Relaxed structures: Cmcm YGe(001) on R-3m Bi(0001)

7 cells of YGe(001) on 9 of Bi(0001), with [510] along [41-50]; the film is strained by +1.1% and −1.3% in the plane and +0.5% along its normal. The learned potential PET-MAD placed the film on the substrate, for up to three pairs of terminations. DFT then relaxed up to 6 Å on each side of the interface, with the rest of the substrate held and the rest of the film rigid, and the same atoms of each slab alone.

The interface (54 Bi, 42 Ge and 42 Y atoms), relaxed in r2SCAN+rVV10:
138
Lattice="-2.2618 11.7529 0 -13.5711 0 0 0 0 35.84" pbc="T T F"
Bi -13.577 2.616 6.807
Bi -9.053 2.616 6.807
Bi -4.53 2.616 6.807
Bi -11.315 6.534 6.807
Bi -6.792 6.534 6.807
Bi -2.268 6.534 6.807
Bi -13.577 10.451 6.807
Bi -9.053 10.451 6.807
Bi -4.53 10.451 6.807
Bi -9.055 0.007 8.407
Bi -4.531 0.007 8.407
Bi -0.007 0.007 8.407
Bi -11.317 3.925 8.407
Bi -6.793 3.925 8.407
Bi -2.269 3.925 8.407
Bi -13.578 7.842 8.407
Bi -9.055 7.842 8.407
Bi -4.531 7.842 8.407
Bi -11.312 1.305 10.954
Bi -6.789 1.305 10.954
Bi -2.265 1.305 10.954
Bi -13.574 5.223 10.954
Bi -9.05 5.223 10.954
Bi -4.527 5.223 10.954
Bi -11.312 9.14 10.954
Bi -6.788 9.14 10.954
Bi -2.265 9.14 10.954
Bi -4.552 10.424 12.539
Bi -13.564 2.628 12.581
Bi -9.028 2.61 12.56
Bi -4.537 2.581 12.565
Bi -11.275 6.545 12.584
Bi -6.766 6.525 12.591
Bi -2.28 6.542 12.553
Bi -9.034 10.445 12.573
Bi -13.529 10.462 12.599
Bi -2.541 4.056 14.684
Bi -2.42 11.723 14.656
Bi -13.597 7.498 14.922
Bi -11.192 3.617 15.044
Bi -4.837 8.148 14.996
Bi -4.68 0.259 15.202
Bi -11.237 11.527 15.157
Bi -6.719 4.087 15.333
Bi -8.921 7.839 15.331
Bi -2.222 9.123 16.297
Bi -2.152 1.536 16.376
Bi -13.667 4.778 16.386
Bi -11.47 0.904 16.478
Bi -4.338 5.61 16.702
Bi -11.486 8.846 16.674
Bi -9.203 5.155 16.895
Bi -6.938 1.457 17.094
Bi -6.777 9.541 17.161
Y -4.122 0.951 18.886
Y -6.662 4.315 18.863
Y -9.272 7.72 18.887
Y -11.888 11.12 18.914
Ge -9.228 2.393 19.037
Y -12.192 2.758 18.953
Y -1.208 6.088 19.015
Y -3.852 9.386 18.991
Ge -8.924 10.729 19.046
Ge -1.073 0.618 19.082
Ge -3.637 3.922 19.063
Ge -11.754 5.774 19.067
Ge -6.258 7.261 19.051
Ge -14.318 9.085 19.105
Y -7.31 1.146 20.992
Ge -10.486 1.338 21.019
Y -1.804 2.797 21.032
Ge -4.979 2.99 21.021
Y -9.886 4.505 21.013
Ge -13.062 4.705 21.024
Y -4.39 6.15 21.027
Ge -7.563 6.361 21.029
Y -12.471 7.854 21.044
Ge -2.09 8.065 21.025
Y -6.988 9.524 20.993
Ge -10.159 9.722 21.029
Y -15.063 11.203 21.037
Ge -4.67 11.405 21.033
Ge -0.992 0.766 23.039
Y -4.183 0.937 23.041
Ge -9.066 2.458 23.031
Y -12.254 2.633 23.035
Ge -3.576 4.115 23.032
Y -6.759 4.296 23.031
Ge -11.646 5.818 23.047
Y -1.272 5.985 23.043
Ge -6.163 7.478 23.026
Y -9.343 7.666 23.031
Y -3.864 9.338 23.049
Ge -8.745 10.846 23.024
Y -11.932 11.031 23.027
Ge -14.235 9.173 23.055
Y -7.353 1.107 25.023
Ge -10.522 1.291 25.01
Y -1.86 2.786 25.023
Ge -5.029 2.97 25.01
Y -9.938 4.465 25.023
Ge -13.107 4.649 25.01
Y -4.445 6.144 25.023
Ge -7.614 6.328 25.01
Y -12.523 7.823 25.023
Ge -2.121 8.007 25.01
Y -7.03 9.502 25.023
Ge -10.199 9.686 25.01
Y -15.108 11.181 25.023
Ge -4.706 11.365 25.01
Ge -1.009 0.757 27.037
Ge -9.087 2.436 27.037
Ge -3.594 4.114 27.037
Ge -11.672 5.793 27.037
Ge -6.179 7.473 27.037
Ge -14.257 9.152 27.037
Ge -8.764 10.831 27.037
Y -4.174 0.948 27.052
Y -12.252 2.627 27.052
Y -6.758 4.306 27.052
Y -1.265 5.985 27.052
Y -9.344 7.664 27.052
Y -3.85 9.343 27.052
Y -11.928 11.022 27.052
Y -7.383 1.079 29.007
Y -1.89 2.758 29.007
Y -9.968 4.437 29.007
Y -4.475 6.116 29.007
Y -12.553 7.795 29.007
Y -7.06 9.474 29.007
Y -15.138 11.153 29.007
Ge -10.333 1.453 29.058
Ge -4.84 3.132 29.058
Ge -12.918 4.811 29.058
Ge -7.425 6.49 29.058
Ge -1.932 8.169 29.058
Ge -10.01 9.848 29.058
Ge -4.517 11.527 29.058

The strained slab of Cmcm YGe(001) alone (42 Ge and 42 Y atoms), relaxed in r2SCAN+rVV10:
84
Lattice="-2.2618 11.7529 0 -13.5711 0 0 0 0 24" pbc="T T F"
Ge -1.227 0.616 6.951
Y -4.18 0.988 7.028
Ge -9.305 2.295 6.951
Y -12.258 2.667 7.028
Ge -3.812 3.974 6.951
Y -6.766 4.346 7.028
Ge -11.889 5.653 6.951
Y -1.272 6.025 7.028
Ge -6.397 7.332 6.951
Y -9.351 7.704 7.028
Ge -14.475 9.011 6.951
Y -3.858 9.383 7.028
Ge -8.982 10.69 6.951
Y -11.935 11.062 7.028
Y -7.363 1.134 8.968
Ge -10.505 1.344 8.985
Y -1.87 2.813 8.968
Ge -5.012 3.023 8.985
Y -9.948 4.492 8.969
Ge -13.089 4.702 8.985
Y -4.455 6.171 8.968
Ge -7.596 6.381 8.985
Y -12.533 7.85 8.968
Ge -2.103 8.06 8.985
Y -7.04 9.529 8.968
Ge -10.181 9.739 8.985
Y -15.118 11.207 8.968
Ge -4.688 11.418 8.985
Ge -0.993 0.813 11.005
Y -4.192 0.973 10.996
Ge -9.071 2.492 11.005
Y -12.27 2.652 10.996
Ge -3.578 4.171 11.005
Y -6.777 4.331 10.996
Ge -11.656 5.85 11.005
Y -1.284 6.01 10.996
Ge -6.163 7.529 11.005
Y -9.362 7.689 10.996
Ge -14.241 9.208 11.005
Y -3.869 9.368 10.996
Ge -8.748 10.887 11.005
Y -11.947 11.047 10.996
Y -7.337 1.159 12.987
Ge -10.506 1.343 12.973
Y -1.844 2.838 12.987
Ge -5.013 3.022 12.973
Y -9.922 4.517 12.987
Ge -13.091 4.701 12.973
Y -4.429 6.196 12.987
Ge -7.598 6.38 12.973
Y -12.507 7.875 12.987
Ge -2.105 8.059 12.973
Y -7.014 9.554 12.987
Ge -10.183 9.738 12.973
Y -15.092 11.233 12.987
Ge -4.69 11.417 12.973
Ge -0.994 0.809 15
Y -4.158 1.001 15.015
Ge -9.072 2.488 15
Y -12.236 2.68 15.015
Ge -3.579 4.167 15
Y -6.743 4.359 15.015
Ge -11.657 5.846 15
Y -1.25 6.037 15.015
Ge -6.164 7.525 15
Y -9.328 7.717 15.015
Ge -14.242 9.204 15
Y -3.835 9.396 15.015
Ge -8.749 10.883 15
Y -11.913 11.075 15.015
Y -7.368 1.131 16.971
Ge -10.318 1.505 17.021
Y -1.875 2.81 16.971
Ge -4.825 3.184 17.021
Y -9.953 4.489 16.971
Ge -12.903 4.863 17.021
Y -4.46 6.168 16.971
Ge -7.41 6.542 17.021
Y -12.538 7.847 16.971
Ge -1.917 8.221 17.021
Y -7.045 9.526 16.971
Ge -9.995 9.9 17.021
Y -15.123 11.205 16.971
Ge -4.502 11.579 17.021
